Relaxed structures: Rh(001) on ZnO(10−10) (wurtzite structure)

The metal film is strained to fit the substrate, and the learned potential PET-MAD placed it. DFT then relaxed the substrate's upper half and the film's two nearest planes, with the rest of the film rigid.

The substrate's slab alone (18 O and 18 Zn atoms), relaxed in r2SCAN+rVV10:
36
Lattice="3.2252 5.1955 0 -6.4503 5.1955 0 0 0 25.244" pbc="T T F"
O 0 1.986 5.5
O -3.225 7.181 5.5
O 0 7.181 5.5
Zn -0.003 0.167 5.771
Zn -3.228 5.362 5.771
Zn -0.003 5.362 5.771
Zn -1.612 2.583 6.318
Zn -4.837 7.779 6.318
Zn -1.612 7.779 6.318
O -4.84 4.55 6.381
O -1.615 4.55 6.381
O 1.61 4.55 6.381
O -1.613 1.973 8.28
Zn -4.838 5.197 8.28
Zn -1.613 5.197 8.28
Zn 1.613 5.197 8.28
O -4.838 7.169 8.28
O -1.613 7.169 8.28
Zn -3.226 2.618 9.129
Zn -0.001 2.618 9.129
Zn -3.226 7.813 9.129
O -3.226 4.583 9.18
O -0.001 4.583 9.18
O -3.226 9.779 9.18
O 0 1.987 11.044
O -3.225 7.182 11.044
O 0 7.182 11.044
Zn -0.001 0.02 11.136
Zn -3.226 5.216 11.136
Zn -0.001 5.216 11.136
Zn -1.612 2.797 11.659
Zn 1.613 2.797 11.659
Zn -1.612 7.993 11.659
O -4.838 4.617 11.955
O -1.613 4.617 11.955
O 1.612 4.617 11.955

The strained film alone (28 Rh atoms), relaxed in r2SCAN+rVV10:
28
Lattice="3.2252 5.1955 0 -6.4503 5.1955 0 0 0 25.244" pbc="T T F"
Rh 0.332 2.859 14.229
Rh -3.354 3.602 14.229
Rh 2.636 4.344 14.229
Rh -1.05 5.086 14.229
Rh -4.736 5.828 14.229
Rh 1.254 6.57 14.229
Rh -2.432 7.313 14.229
Rh -0.131 1.003 16.059
Rh -1.514 3.23 16.059
Rh 0.79 4.714 16.059
Rh -2.896 5.456 16.059
Rh -0.592 6.941 16.059
Rh -4.278 7.683 16.059
Rh -1.974 9.167 16.059
Rh 0.329 2.858 17.951
Rh -3.357 3.6 17.951
Rh 2.633 4.343 17.951
Rh -1.053 5.085 17.951
Rh -4.739 5.827 17.951
Rh 1.251 6.569 17.951
Rh -2.435 7.311 17.951
Rh -0.132 1.003 19.845
Rh -1.514 3.229 19.845
Rh 0.79 4.714 19.845
Rh -2.896 5.456 19.845
Rh -0.592 6.94 19.845
Rh -4.278 7.683 19.845
Rh -1.975 9.167 19.845
